Relaxed point defects in CsRbSmYS4 (Pmma)

Each is one defect in a periodic cell, named by the atoms that it adds and removes. Nearby atoms may have rearranged, and its site needn't be the most stable one. Unless it was free, the lattice is the bulk crystal's, which may come from another functional.

Sm in place of one Rb atom (Cs8Rb7S32Sm9Y8, charge +1, atomic moments summing to 0.5 μB), loosely relaxed in r2SCAN:
64
Lattice="0 8.2417 -7.1339 0 -8.2417 -7.1339 -15.787 0 0" pbc="T T T"
Cs -11.825 0.031 -11.935
S -6.442 -0.009 -11.823
S -1.439 0.003 -11.837
Y -15.741 -2.058 -10.703
Y -7.933 -2.063 -10.682
Y -7.988 2.014 -10.679
Y -15.746 2.058 -10.73
Cs -3.949 -4.104 -9.554
S -14.287 -4.113 -9.539
S -9.371 -4.142 -9.523
S -9.54 0.048 -9.469
Cs -3.95 0.03 -9.487
S -14.098 0.161 -9.469
S -14.017 3.986 -9.466
Cs -3.954 4.097 -9.492
S -9.722 3.926 -9.432
Sm -12.068 2.274 -8.456
Rb -11.82 -6.181 -8.358
S -6.41 -6.195 -8.362
S -1.475 -6.177 -8.393
S -6.432 -2.047 -8.35
S -1.441 -2.03 -8.374
S -1.404 2.088 -8.357
S -6.489 6.105 -8.363
S -1.406 6.147 -8.386
Rb -11.818 -2.085 -8.326
S -6.483 2.068 -8.342
Rb -11.822 6.294 -8.241
Sm -15.714 0.025 -7.168
Sm 0.001 -8.227 -7.143
Sm -7.876 -4.131 -7.13
Sm -0.006 -4.113 -7.148
Sm -7.956 -0.004 -7.139
Sm -15.723 4.141 -7.126
Sm -7.999 4.086 -7.109
Sm -7.88 8.225 -7.124
S -14.08 2.071 -6.117
S -14.314 -6.177 -5.954
S -9.524 2.024 -5.981
S -9.357 -6.197 -5.948
Rb -3.964 -6.176 -5.92
S -14.307 -2.065 -5.932
S -9.373 -2.089 -5.913
Rb -3.963 -2.068 -5.933
Rb -3.964 2.062 -5.942
S -14.303 6.218 -5.912
S -9.37 6.197 -5.896
Rb -3.967 6.165 -5.94
Cs -11.831 -4.134 -4.946
S -1.425 0.03 -4.755
S -1.398 4.111 -4.752
S -6.488 -4.147 -4.657
S -1.424 -4.102 -4.692
Cs -11.822 -0.074 -4.739
S -6.456 -0.02 -4.737
S -6.476 4.1 -4.745
Cs -11.822 4.177 -4.743
Y -15.758 -1.999 -3.61
Y -7.944 -2.05 -3.574
Y -7.93 2.042 -3.575
Y -15.739 2.068 -3.561
S -14.284 0.014 -2.414
S -9.385 -0.009 -2.386
Cs -3.955 -0.044 -2.394

Y in place of one S atom (Cs8Rb8S31Sm8Y9, charge +1, atomic moments summing to 1.3 μB), relaxed in r2SCAN:
64
Lattice="0 8.2417 -7.1339 0 -8.2417 -7.1339 -15.787 0 0" pbc="T T T"
Cs -11.82 0.016 -11.883
S -6.378 0.018 -11.869
S -1.545 -0.015 -11.748
Y -7.843 -2.03 -10.708
Y -7.902 2.059 -10.698
Y -0.014 -2.079 -10.638
Y -0.056 2.059 -10.623
S -9.263 -4.069 -9.571
Cs -3.931 -4.148 -9.48
S -14.302 0.019 -9.532
S -9.368 -0.005 -9.536
Cs -4.024 0.08 -9.485
Cs -4.024 4.039 -9.485
S -14.302 4.1 -9.532
S -9.368 4.124 -9.535
S -14.33 -4.13 -9.438
Rb -11.213 -6.182 -8.581
S -1.599 -1.874 -8.397
S -1.599 5.992 -8.397
S -6.364 -6.182 -8.347
Rb -11.818 -2.069 -8.296
S -6.378 -2.043 -8.337
Rb -11.792 2.06 -8.323
S -6.452 2.059 -8.332
S -1.477 2.059 -8.318
Rb -11.818 6.188 -8.297
S -6.378 6.162 -8.337
S -1.22 -6.182 -8.184
Y -14.199 -6.182 -7.655
Sm -7.83 -4.113 -7.131
Sm -7.899 0.001 -7.13
Sm -15.763 0.052 -7.116
Sm -15.763 4.067 -7.116
Sm -7.899 4.118 -7.129
Sm -7.83 8.232 -7.131
Sm -0.314 -3.764 -7.008
Sm -0.314 7.883 -7.008
Rb -3.962 2.059 -5.958
S -9.331 -6.182 -5.944
Rb -3.957 -6.183 -5.913
S -9.347 -2.08 -5.922
S -14.325 -2.033 -5.869
Rb -3.994 -2.024 -5.901
S -14.256 2.059 -5.888
S -9.373 2.059 -5.881
Rb -3.994 6.143 -5.901
S -14.325 6.152 -5.869
S -9.347 6.199 -5.922
Cs -11.82 -4.139 -4.749
S -6.378 -4.141 -4.735
Cs -11.805 -0.043 -4.714
S -6.363 -0.007 -4.745
S -1.494 0.012 -4.713
S -6.363 4.126 -4.745
S -1.494 4.106 -4.713
Cs -11.805 4.161 -4.714
S -1.546 -4.108 -4.614
Y -7.843 -2.092 -3.574
Y -7.791 2.059 -3.6
Y -0.026 2.059 -3.646
Y -0.014 -2.044 -3.504
S -9.263 -0.054 -2.438
S -14.33 0.007 -2.305
Cs -3.931 0.025 -2.346

Y in place of one S atom (Cs8Rb8S31Sm8Y9, charge +3, atomic moments summing to 1 μB), loosely relaxed in r2SCAN:
64
Lattice="0 8.2417 -7.1339 0 -8.2417 -7.1339 -15.787 0 0" pbc="T T T"
Cs -11.777 0.02 -11.884
S -6.388 0.019 -11.859
S -1.501 0.035 -11.784
Y -7.852 -2.032 -10.699
Y -0.014 -2 -10.671
Y -7.898 2.06 -10.678
Y -0.088 2.059 -10.52
S -9.284 -4.077 -9.551
Cs -3.978 -4.143 -9.473
S -14.302 0.033 -9.543
S -9.375 -0.002 -9.53
Cs -4.056 0.071 -9.498
Cs -4.056 4.048 -9.498
S -14.302 4.084 -9.543
S -9.375 4.122 -9.53
S -14.292 -4.092 -9.41
Rb -11.148 -6.181 -8.466
S -1.586 -1.869 -8.416
S -1.587 5.987 -8.416
S -6.375 -6.182 -8.329
Rb -11.723 -2.019 -8.3
S -6.384 -2.046 -8.334
Rb -11.737 2.06 -8.296
S -6.453 2.06 -8.32
S -1.491 2.059 -8.284
Rb -11.723 6.138 -8.3
S -6.384 6.165 -8.334
S -1.11 -6.183 -8.169
Y -14.224 -6.184 -7.919
Sm -7.827 -4.102 -7.117
Sm -15.745 0.049 -7.125
Sm -7.898 -0.003 -7.117
Sm -15.745 4.069 -7.126
Sm -7.898 4.123 -7.116
Sm -7.827 8.221 -7.117
Sm -0.328 -3.705 -7.029
Sm -0.329 7.823 -7.028
Rb -4.039 2.059 -5.957
S -9.346 -6.182 -5.92
Rb -4.029 -6.182 -5.91
S -9.359 -2.083 -5.908
S -14.329 -2.045 -5.874
Rb -4.062 -2.024 -5.902
S -14.286 2.059 -5.869
S -9.363 2.06 -5.878
Rb -4.063 6.143 -5.902
S -14.329 6.163 -5.874
S -9.359 6.202 -5.908
Cs -11.777 -4.143 -4.75
S -1.501 -4.159 -4.651
S -6.388 -4.141 -4.725
Cs -11.76 -0.028 -4.722
S -6.374 -0.007 -4.727
S -1.475 -0.022 -4.711
Cs -11.76 4.147 -4.722
S -6.374 4.126 -4.727
S -1.475 4.14 -4.711
Y -0.136 2.059 -3.757
Y -7.852 -2.09 -3.565
Y -7.803 2.06 -3.585
Y -0.014 -2.124 -3.537
S -9.284 -0.045 -2.417
S -14.292 -0.033 -2.277
Cs -3.978 0.021 -2.339

Y in place of one S atom (Cs8Rb8S31Sm8Y9, charge +5), relaxed in r2SCAN:
64
Lattice="0 8.2417 -7.1339 0 -8.2417 -7.1339 -15.787 0 0" pbc="T T T"
Sm -7.935 0 -14.255
Cs -11.666 0.001 -11.994
S -6.405 0 -11.885
Y -15.724 -2.576 -11.085
S -14.923 -0.002 -11.149
Y -15.723 2.573 -11.086
Y -7.897 -2.06 -10.693
Y -7.897 2.061 -10.693
S -14.267 -4.177 -9.675
S -14.264 4.18 -9.684
Cs -4.108 0 -9.611
S -9.363 -4.113 -9.531
Cs -4.019 -4.135 -9.479
S -9.404 0 -9.516
S -9.362 4.115 -9.532
Cs -4.019 4.135 -9.476
S -1.221 -1.774 -8.738
S -1.224 1.777 -8.745
Y -14.961 0.001 -8.63
Rb -11.64 -6.169 -8.37
Rb -11.64 6.168 -8.371
S -6.463 -6.146 -8.311
Rb -11.522 -2.178 -8.301
S -6.387 -2.051 -8.346
S -6.388 2.052 -8.346
Rb -11.522 2.181 -8.304
S -6.463 6.146 -8.31
S -1.39 -6.246 -8.228
S -1.385 6.247 -8.233
Sm -0.025 -3.986 -7.327
Sm -0.019 3.988 -7.339
Sm -7.892 -4.102 -7.113
Sm -7.865 0 -7.117
Sm -7.893 4.103 -7.113
Sm -0.938 0.011 -6.451
S -14.56 1.674 -6.28
S -14.238 -5.865 -6.182
S -14.585 -1.676 -6.24
S -14.237 5.864 -6.179
Rb -4.193 -6.082 -5.956
Rb -4.193 6.082 -5.959
S -9.372 -6.156 -5.906
S -9.343 -2.029 -5.909
S -9.343 2.029 -5.909
S -9.373 6.156 -5.905
Rb -4.29 -2.068 -5.842
Rb -4.292 2.069 -5.842
S -1.525 -3.84 -4.924
S -1.512 3.825 -4.93
Cs -11.706 -4.006 -4.818
Cs -11.767 -0.001 -4.811
Cs -11.708 4.004 -4.815
S -6.425 -4.125 -4.689
S -6.42 0.001 -4.658
S -6.425 4.126 -4.689
S -1.836 0.003 -4.139
Y -7.905 -2.056 -3.533
Y -7.906 2.057 -3.533
Y -0.032 -1.979 -3.424
Y -0.036 1.979 -3.403
S -14.228 0 -2.428
S -9.389 0 -2.399
Cs -4.17 -0.001 -2.013
Sm -15.449 -0.003 -0.043

Y in place of one S atom (Cs8Rb8S31Sm8Y9, charge -1, atomic moments summing to 1.2 μB), relaxed in r2SCAN:
64
Lattice="0 8.2417 -7.1339 0 -8.2417 -7.1339 -15.787 0 0" pbc="T T T"
Cs -11.433 0.021 -12.202
S -6.361 -0.001 -11.87
S -1.267 0 -11.657
Y -14.24 -0.042 -10.952
Y -7.853 -2.067 -10.709
Y -7.85 2.068 -10.709
Y -0.275 -2.445 -10.56
Y -0.234 2.431 -10.552
S -9.353 0.005 -9.578
S -14.317 -4.239 -9.463
Cs -3.961 -4.17 -9.456
S -9.353 -4.117 -9.543
Cs -3.902 0.002 -9.484
S -9.352 4.12 -9.542
Cs -3.962 4.162 -9.457
S -14.321 4.255 -9.465
S -6.402 -6.187 -8.365
S -6.385 -2.037 -8.357
S -6.392 2.031 -8.356
S -6.398 6.184 -8.367
S -1.522 -6.217 -8.296
Rb -11.843 -6.147 -8.32
Rb -11.844 -2.101 -8.334
Rb -11.835 2.136 -8.3
Rb -11.845 6.147 -8.316
S -1.528 6.213 -8.306
S -1.577 -2.12 -8.206
S -1.571 2.121 -8.228
Sm -15.769 0.009 -7.198
Sm -7.915 -0.005 -7.151
Sm -0.026 -4.179 -7.054
Sm -7.848 -4.09 -7.145
Sm -7.851 4.094 -7.142
Sm -0.024 4.176 -7.054
Sm -0.004 8.227 -7.128
S -9.283 -6.128 -5.953
Rb -3.918 -6.174 -5.917
S -14.311 -2.062 -5.924
S -9.383 -2.073 -5.93
Rb -3.982 -1.994 -5.924
Rb -3.985 1.982 -5.937
S -14.314 2.067 -5.905
S -9.376 2.069 -5.928
S -9.29 6.134 -5.949
Rb -3.922 6.171 -5.92
S -14.383 6.198 -5.761
S -14.366 -6.229 -5.739
Cs -11.857 0 -4.774
S -1.498 -0.005 -4.753
S -1.64 3.927 -4.756
Cs -11.886 -4.15 -4.698
S -6.377 -4.101 -4.732
S -1.63 -3.956 -4.741
S -6.433 -0.002 -4.734
S -6.375 4.099 -4.73
Cs -11.892 4.154 -4.703
Y -7.897 -2.06 -3.581
Y -0.02 -1.987 -3.55
Y -7.896 2.059 -3.582
Y -0.026 1.98 -3.55
S -14.259 0.002 -2.357
S -9.387 0 -2.385
Cs -3.924 0.001 -2.401
Sm -7.825 -0.003 -0.022

Y in place of one S atom (Cs8Rb8S31Sm8Y9, charge -3), relaxed in r2SCAN:
64
Lattice="0 8.2417 -7.1339 0 -8.2417 -7.1339 -15.787 0 0" pbc="T T T"
Sm -0.049 -0.001 -14.241
Cs -11.741 -0.001 -12.273
S -6.419 -0.002 -11.854
S -1.626 -0.001 -11.939
Y -7.931 -2.053 -10.702
Y -0.115 -2.048 -10.682
Y -7.934 2.05 -10.703
Y -0.081 2.036 -10.667
S -9.472 -0.002 -9.572
S -9.356 -4.155 -9.534
S -14.342 -4.131 -9.522
Cs -3.943 -4.122 -9.506
Y -13.558 -0.011 -9.467
Cs -3.931 -0.001 -9.5
Cs -3.938 4.114 -9.507
S -14.338 4.157 -9.514
S -9.355 4.154 -9.532
Rb -11.922 -6.209 -8.398
S -1.52 -6.189 -8.368
S -6.439 2.033 -8.354
Rb -11.922 6.213 -8.397
S -1.525 6.19 -8.368
S -6.389 -6.197 -8.344
S -1.58 -2.093 -8.32
S -6.442 -2.038 -8.347
S -1.573 2.086 -8.322
S -6.394 6.192 -8.34
Rb -11.725 -2.454 -8.052
Rb -11.739 2.447 -8.066
Sm -15.652 -0.001 -7.288
Sm -7.968 0.002 -7.15
Sm -7.852 -4.124 -7.131
Sm -0.038 -4.1 -7.131
Sm -7.853 4.113 -7.13
Sm -0.038 4.101 -7.137
Rb -3.925 -6.159 -5.956
S -9.357 -6.147 -5.956
Rb -3.905 -2.027 -5.952
Rb -3.91 2.019 -5.959
S -9.349 6.146 -5.959
Rb -3.931 6.158 -5.959
S -14.327 -6.198 -5.932
S -14.301 -2.155 -5.878
S -9.353 -2.09 -5.879
S -9.361 2.089 -5.878
S -14.302 2.155 -5.878
S -14.329 6.193 -5.927
Cs -11.923 0 -4.847
S -6.4 -0.003 -4.755
S -1.49 0.001 -4.794
Cs -11.903 -4.216 -4.67
S -6.384 -4.129 -4.729
S -1.577 -4.112 -4.735
S -6.382 4.124 -4.729
S -1.589 4.102 -4.742
Cs -11.9 4.212 -4.679
Y -7.877 -2.056 -3.568
Y -0.034 -2.066 -3.618
Y -7.877 2.053 -3.571
Y -0.036 2.061 -3.622
S -14.329 0.004 -2.415
S -9.393 0 -2.419
Cs -3.911 0 -2.415
Sm -7.89 0.003 -0.014

Y in place of one S atom (Cs8Rb8S31Sm8Y9, charge +2, atomic moments summing to 0.7 μB), relaxed in r2SCAN:
64
Lattice="0 8.2417 -7.1339 0 -8.2417 -7.1339 -15.787 0 0" pbc="T T T"
Cs -11.8 0.018 -11.894
S -6.376 0.017 -11.866
S -1.529 0.01 -11.747
Y -7.844 -2.031 -10.708
Y -7.896 2.059 -10.693
Y -0.015 -2.035 -10.645
Y -0.048 2.06 -10.585
S -9.265 -4.072 -9.569
Cs -3.959 -4.144 -9.483
S -14.304 0.018 -9.53
S -9.367 -0.002 -9.537
Cs -4.039 0.074 -9.484
Cs -4.039 4.045 -9.484
S -14.304 4.101 -9.53
S -9.367 4.121 -9.537
S -14.3 -4.116 -9.405
Rb -11.163 -6.182 -8.527
S -1.589 -1.881 -8.401
S -1.589 6 -8.401
S -6.375 -6.182 -8.342
Rb -11.756 -2.045 -8.298
S -6.373 -2.041 -8.343
Rb -11.761 2.059 -8.315
S -6.454 2.059 -8.326
S -1.474 2.059 -8.315
Rb -11.756 6.164 -8.298
S -6.373 6.16 -8.343
S -1.198 -6.182 -8.212
Y -14.185 -6.182 -7.793
Sm -7.824 -4.098 -7.128
Sm -7.898 -0.008 -7.127
Sm -15.756 0.055 -7.113
Sm -15.756 4.063 -7.113
Sm -7.898 4.126 -7.127
Sm -7.824 8.217 -7.128
Sm -0.35 -3.763 -6.996
Sm -0.35 7.882 -6.996
Rb -4.002 2.059 -5.963
S -9.319 -6.182 -5.94
Rb -3.999 -6.182 -5.912
S -9.354 -2.08 -5.914
S -14.351 -2.046 -5.868
Rb -4.042 -2.023 -5.902
S -14.276 2.059 -5.866
S -9.368 2.059 -5.888
Rb -4.042 6.141 -5.902
S -14.351 6.164 -5.868
S -9.354 6.199 -5.914
Cs -11.8 -4.141 -4.76
S -6.376 -4.14 -4.732
Cs -11.784 -0.04 -4.72
S -6.364 -0.006 -4.743
S -1.484 -0.01 -4.705
S -6.364 4.124 -4.743
S -1.484 4.129 -4.705
Cs -11.784 4.159 -4.72
S -1.529 -4.133 -4.613
Y -0.11 2.059 -3.692
Y -7.844 -2.092 -3.574
Y -7.794 2.059 -3.602
Y -0.015 -2.089 -3.512
S -9.266 -0.051 -2.435
S -14.3 -0.007 -2.272
Cs -3.959 0.021 -2.349

Y in place of one S atom (Cs8Rb8S31Sm8Y9, charge +4, atomic moments summing to 0.4 μB), relaxed in r2SCAN:
64
Lattice="0 8.2417 -7.1339 0 -8.2417 -7.1339 -15.787 0 0" pbc="T T T"
Cs -11.74 0.03 -11.88
S -6.39 0.015 -11.853
S -1.5 0.037 -11.806
Y -7.854 -2.034 -10.694
Y -0.016 -1.967 -10.689
Y -7.892 2.06 -10.671
Y -0.102 2.059 -10.49
S -9.289 -4.081 -9.545
Cs -4.018 -4.14 -9.48
S -14.315 0.036 -9.548
S -9.368 -0.001 -9.527
Cs -4.083 0.072 -9.494
Cs -4.083 4.047 -9.494
S -14.315 4.081 -9.548
S -9.368 4.12 -9.527
S -14.268 -4.079 -9.404
Rb -11.128 -6.181 -8.42
S -1.586 -1.864 -8.388
S -1.586 5.981 -8.388
S -6.378 -6.182 -8.328
Rb -11.667 -2.012 -8.302
S -6.383 -2.044 -8.333
Rb -11.695 2.059 -8.303
S -6.451 2.06 -8.314
S -1.497 2.059 -8.271
Rb -11.667 6.131 -8.301
S -6.383 6.163 -8.333
S -1.068 -6.183 -8.149
Y -14.262 -6.183 -8.035
Sm -7.825 -4.098 -7.114
Sm -7.895 -0.003 -7.112
Sm -15.727 0.075 -7.125
Sm -15.727 4.043 -7.125
Sm -7.895 4.123 -7.112
Sm -7.825 8.218 -7.114
Sm -0.353 -3.675 -7.039
Sm -0.354 7.793 -7.038
Rb -4.077 2.06 -5.954
S -9.328 -6.182 -5.91
Rb -4.091 -6.182 -5.897
S -14.341 -2.074 -5.891
S -9.356 -2.083 -5.903
Rb -4.115 -2.02 -5.894
S -14.266 2.059 -5.855
S -9.365 2.06 -5.88
Rb -4.115 6.139 -5.894
S -14.341 6.192 -5.891
S -9.356 6.203 -5.903
Cs -11.74 -4.152 -4.746
S -1.5 -4.161 -4.673
S -6.39 -4.137 -4.719
Cs -11.721 -0.037 -4.729
S -6.381 -0.004 -4.72
S -1.458 -0.045 -4.705
S -6.381 4.124 -4.72
Cs -11.721 4.156 -4.729
S -1.458 4.162 -4.705
Y -0.156 2.059 -3.816
Y -0.016 -2.157 -3.555
Y -7.854 -2.088 -3.56
Y -7.812 2.06 -3.583
S -9.289 -0.041 -2.411
S -14.268 -0.045 -2.271
Cs -4.018 0.017 -2.345

Y in place of one Cs atom (Cs7Rb8S32Sm8Y9, charge +2), relaxed in r2SCAN:
64
Lattice="0 8.2417 -7.1339 0 -8.2417 -7.1339 -15.787 0 0" pbc="T T T"
Sm -15.652 0.004 -14.261
Y -11.8 0 -11.868
S -6.558 0.003 -11.848
S -1.338 0 -11.85
Y -15.62 -2.04 -10.724
Y -8.056 -2.042 -10.726
Y -15.618 2.039 -10.725
Y -8.054 2.046 -10.723
S -13.885 -0.001 -9.752
S -9.798 0.004 -9.757
S -14.264 -4.151 -9.53
S -9.418 -4.145 -9.527
Cs -3.943 -4.112 -9.524
Cs -3.94 0.001 -9.538
S -9.422 4.148 -9.528
Cs -3.94 4.113 -9.525
S -14.264 4.151 -9.53
Rb -11.846 -6.204 -8.453
Rb -11.845 6.206 -8.452
S -6.536 -2.043 -8.392
S -1.355 -2.047 -8.385
S -6.535 2.046 -8.386
S -1.356 2.047 -8.389
S -6.494 -6.191 -8.282
S -1.407 -6.19 -8.286
S -6.484 6.193 -8.284
S -1.402 6.191 -8.286
Rb -11.845 -2.158 -8.247
Rb -11.846 2.161 -8.246
Sm -15.729 -4.093 -7.164
Sm -7.948 -4.08 -7.166
Sm -15.725 4.091 -7.162
Sm -7.945 4.089 -7.172
Sm -15.749 0.003 -7.076
Sm -7.926 -0.001 -7.07
Sm -8.024 8.236 -7.13
Rb -3.939 -2.101 -5.959
Rb -3.937 2.103 -5.959
Rb -3.94 -6.219 -5.915
S -14.303 -2.054 -5.919
S -9.377 -2.051 -5.912
S -14.301 2.053 -5.914
S -9.374 2.056 -5.918
Rb -3.94 6.221 -5.915
S -13.893 -6.382 -5.829
S -9.787 -6.387 -5.823
S -13.91 6.372 -5.837
S -9.801 6.395 -5.819
S -6.512 -4.192 -4.754
S -1.382 -4.195 -4.753
Cs -11.844 0.001 -4.778
S -6.409 0 -4.768
S -1.489 0 -4.774
S -6.514 4.197 -4.755
S -1.383 4.193 -4.753
Cs -11.845 -3.97 -4.71
Cs -11.844 3.975 -4.711
Y -15.779 -2.07 -3.557
Y -15.779 2.068 -3.553
Y -7.904 2.074 -3.552
Y -7.904 -2.072 -3.547
S -14.301 -0.001 -2.443
S -9.381 0.003 -2.444
Cs -3.943 0.001 -2.339

Y in place of one Cs atom (Cs7Rb8S32Sm8Y9, charge +1, atomic moments summing to 0.6 μB), loosely relaxed in r2SCAN:
64
Lattice="0 8.2417 -7.1339 0 -8.2417 -7.1339 -15.787 0 0" pbc="T T T"
S -6.491 0.021 -11.851
Y -11.76 0.255 -11.947
S -1.396 0.016 -11.85
Y -15.699 -2.059 -10.718
Y -7.985 -2.045 -10.723
Y -15.674 2.052 -10.687
Y -7.99 2.06 -10.685
S -14.062 -0.02 -9.676
S -9.631 -0.011 -9.689
S -14.283 -4.156 -9.539
S -9.395 -4.149 -9.541
Cs -3.945 -4.13 -9.501
Cs -3.944 -0.008 -9.503
Cs -3.941 4.115 -9.514
S -14.289 4.153 -9.516
S -9.39 4.155 -9.517
Rb -11.844 -6.22 -8.474
S -6.497 -2.069 -8.354
S -1.403 -2.08 -8.355
S -6.502 2.07 -8.372
S -1.394 2.058 -8.373
S -6.472 -6.191 -8.303
S -1.418 -6.196 -8.297
Rb -11.847 -2.144 -8.307
Rb -11.846 2.115 -8.321
Rb -11.847 6.245 -8.314
S -6.454 6.193 -8.311
S -1.448 6.193 -8.316
Sm -7.956 -4.12 -7.154
Sm -15.728 -0.005 -7.152
Sm -15.716 -4.128 -7.148
Sm -7.953 0.005 -7.144
Sm -15.736 4.139 -7.116
Sm -7.951 4.136 -7.115
Sm -15.697 8.217 -7.126
Sm -7.973 8.228 -7.13
Rb -3.938 -2.103 -5.964
Rb -3.941 2.079 -5.97
Rb -3.94 -6.211 -5.929
S -14.299 -2.063 -5.93
S -9.379 -2.06 -5.935
S -14.302 2.056 -5.921
S -9.387 2.061 -5.918
Rb -3.941 6.21 -5.912
S -14.133 6.256 -5.859
S -13.948 -6.357 -5.827
S -9.717 -6.336 -5.832
S -9.58 6.3 -5.845
Cs -11.843 0.007 -4.781
S -6.412 -0.007 -4.784
S -1.482 -0.01 -4.78
S -6.489 -4.184 -4.744
S -1.406 -4.191 -4.749
Cs -11.844 -3.961 -4.666
Cs -11.845 4.073 -4.745
S -1.458 4.144 -4.736
S -6.446 4.153 -4.737
Y -7.896 -2.053 -3.57
Y -0.001 -2.064 -3.571
Y -7.893 2.055 -3.578
Y -0.003 2.052 -3.577
S -14.313 -0.011 -2.437
S -9.369 -0.006 -2.433
Cs -3.945 0.007 -2.373

Y in place of one Rb atom (Cs8Rb7S32Sm8Y9, charge +2), relaxed in r2SCAN:
64
Lattice="0 8.2417 -7.1339 0 -8.2417 -7.1339 -15.787 0 0" pbc="T T T"
Sm -15.78 0.001 -14.253
Cs -11.788 0.006 -12.025
S -6.444 0.001 -11.824
S -1.405 -0.005 -11.803
Y -15.771 -2.143 -10.753
Y -7.93 -2.059 -10.697
Y -7.988 2.043 -10.683
Y -15.767 2.073 -10.739
S -14.293 -4.119 -9.529
S -9.367 -4.13 -9.519
Cs -3.979 -4.085 -9.538
Cs -3.98 0.026 -9.494
S -9.574 0.059 -9.498
S -14.005 3.962 -9.452
S -9.655 3.976 -9.463
Cs -3.986 4.094 -9.496
S -13.977 0.222 -9.44
S -6.388 -6.189 -8.373
S -6.447 -2.028 -8.357
S -1.39 -1.998 -8.394
Y -12.415 2.108 -8.393
S -6.482 2.054 -8.354
S -1.397 2.068 -8.355
S -6.467 6.123 -8.367
S -1.396 6.142 -8.395
Rb -11.78 -6.179 -8.345
S -1.486 -6.172 -8.346
Rb -11.767 -2.122 -8.297
Rb -11.771 6.266 -8.288
Sm -15.735 0.002 -7.153
Sm -15.747 4.143 -7.152
Sm -15.779 -4.102 -7.121
Sm -7.864 -4.134 -7.133
Sm -7.976 0.008 -7.143
Sm -7.988 4.088 -7.139
Sm -7.864 8.237 -7.134
S -13.95 2.082 -6.236
S -9.551 2.048 -5.985
Rb -4.029 2.055 -5.958
S -14.321 -6.173 -5.932
S -9.359 -6.19 -5.948
Rb -4 -6.18 -5.907
S -9.37 -2.088 -5.92
Rb -4.01 -2.06 -5.94
S -14.303 -2.05 -5.921
S -14.305 6.188 -5.917
S -9.365 6.194 -5.92
Rb -4.018 6.174 -5.946
Cs -11.795 -4.125 -4.907
S -1.385 0.074 -4.761
S -6.468 4.106 -4.751
S -1.392 4.065 -4.759
S -6.462 -4.139 -4.677
S -1.41 -4.095 -4.675
Cs -11.79 -0.077 -4.7
S -6.47 -0.011 -4.744
Cs -11.784 4.205 -4.689
Y -7.94 -2.07 -3.568
Y -15.763 -1.968 -3.616
Y -7.927 2.054 -3.575
Y -15.777 2.069 -3.433
S -14.293 0.02 -2.395
S -9.373 -0.006 -2.388
Cs -3.981 -0.039 -2.405

Y in place of one Rb atom (Cs8Rb7S32Sm8Y9, charge +1, atomic moments summing to 0.5 μB), loosely relaxed in r2SCAN:
64
Lattice="0 8.2417 -7.1339 0 -8.2417 -7.1339 -15.787 0 0" pbc="T T T"
Cs -11.799 0.018 -11.982
S -6.435 0.008 -11.835
S -1.426 -0.009 -11.829
Y -15.782 -2.143 -10.767
Y -0.001 2.067 -10.751
Y -7.921 -2.051 -10.692
Y -7.963 2.059 -10.682
S -14.279 -4.116 -9.554
S -9.373 -4.121 -9.523
Cs -3.961 -4.1 -9.53
Cs -3.966 0.02 -9.503
S -9.521 0.052 -9.504
S -14.127 4.009 -9.484
S -9.538 4.06 -9.495
Cs -3.957 4.107 -9.489
S -14.053 0.185 -9.441
S -6.398 -6.181 -8.363
S -1.457 -6.173 -8.395
S -6.426 -2.031 -8.358
S -1.408 -2.03 -8.393
Y -12.545 2.066 -8.359
S -1.414 2.058 -8.357
S -6.436 6.15 -8.362
S -1.435 6.177 -8.365
Rb -11.801 -6.179 -8.343
Rb -11.783 -2.1 -8.29
S -6.461 2.061 -8.343
Rb -11.782 6.247 -8.308
Sm -15.717 4.113 -7.16
Sm -15.767 -4.129 -7.139
Sm -7.872 -4.117 -7.134
Sm -15.782 -0.026 -7.114
Sm -7.954 0.003 -7.139
Sm -7.958 4.115 -7.139
S -14.102 2.061 -6.103
S -9.488 2.061 -5.966
Rb -3.982 2.072 -5.952
S -14.302 -6.178 -5.936
S -9.356 -6.181 -5.946
Rb -3.968 -6.183 -5.929
S -14.305 -2.073 -5.926
S -9.371 -2.08 -5.912
Rb -3.985 -2.057 -5.935
S -14.289 6.189 -5.925
S -9.371 6.201 -5.912
Rb -3.963 6.172 -5.95
Cs -11.816 -4.136 -4.833
S -6.439 -4.128 -4.694
S -1.443 -4.112 -4.705
Cs -11.814 -0.056 -4.738
S -6.449 0.003 -4.74
S -1.42 0.027 -4.735
S -6.45 4.119 -4.741
S -1.446 4.106 -4.739
Cs -11.789 4.181 -4.711
Y -15.74 -2.051 -3.562
Y -7.93 -2.068 -3.558
Y -15.736 2.063 -3.557
Y -7.92 2.06 -3.576
S -14.277 -0.007 -2.401
S -9.378 0.005 -2.394
Cs -3.958 -0.021 -2.397
Sm -15.779 0.005 -0.016
Sm -7.872 -0.005 -0.004
